Relaxed point defects in AlPd (Pm-3m)

Each is one defect in a periodic cell, named by the atoms that it adds and removes. Nearby atoms may have rearranged, and its site needn't be the most stable one. Unless it was free, the lattice is the bulk crystal's, which may come from another functional.

One Pd vacancy (Al32Pd31), relaxed in r2SCAN:
63
Lattice="6.1031 -6.1031 -6.1031 6.1031 6.1031 -6.1031 6.1031 6.1031 6.1031" pbc="T T T"
Al 9.149 -0.01 -9.145
Pd 10.704 1.526 -7.652
Pd 7.629 -1.549 -7.605
Pd 7.629 1.526 -7.629
Al 6.149 -3.098 -6.057
Al 9.165 0.006 -6.113
Al 9.165 3.046 -6.113
Al 12.196 3.061 -6.098
Pd 4.601 -1.549 -4.577
Pd 7.629 -1.518 -4.577
Pd 4.577 1.526 -4.577
Pd 7.629 1.526 -4.577
Pd 10.68 1.526 -4.577
Pd 4.601 4.601 -4.577
Pd 7.629 4.569 -4.577
Pd 10.657 4.601 -4.577
Pd 13.732 4.577 -4.577
Al 6.149 -3.098 -3.098
Al 3.061 -0.01 -3.057
Al 3.061 3.061 -3.057
Al 12.196 3.061 -3.057
Al 6.149 6.149 -3.098
Al 9.109 6.149 -3.098
Al 3.046 -3.042 -3.042
Al 6.093 0.006 -3.042
Al 9.165 0.006 -3.042
Al 6.093 3.046 -3.042
Al 9.165 3.046 -3.042
Al 12.212 6.093 -3.042
Pd 1.526 -1.502 -1.502
Pd 4.577 -1.526 -1.526
Pd 7.629 -1.549 -1.549
Pd 4.554 1.526 -1.502
Pd 7.629 1.526 -1.526
Pd 10.704 1.526 -1.502
Pd 4.577 4.577 -1.526
Pd 7.629 4.601 -1.549
Pd 10.68 4.577 -1.526
Pd 7.629 7.629 -1.518
Pd 10.657 7.629 -1.549
Al 0.046 0.046 0.046
Al 3.006 0.046 0.046
Al 6.109 -0.01 -0.01
Al 9.149 -0.01 -0.01
Al 3.006 3.006 0.046
Al 6.109 3.061 -0.01
Al 9.149 3.061 -0.01
Al 6.093 6.093 0.006
Al 9.165 6.093 0.006
Al 12.196 6.109 -0.01
Al 12.196 9.149 -0.01
Al 9.165 9.165 0.006
Pd 4.585 1.526 1.526
Pd 7.629 1.526 1.526
Pd 10.672 1.526 1.526
Pd 4.554 4.554 1.526
Pd 7.629 4.577 1.526
Pd 7.629 7.629 1.526
Al 3.006 3.006 3.006
Al 6.093 6.093 3.046
Al 6.109 3.061 3.061
Pd 4.577 4.577 4.577
Pd 7.629 7.629 4.569
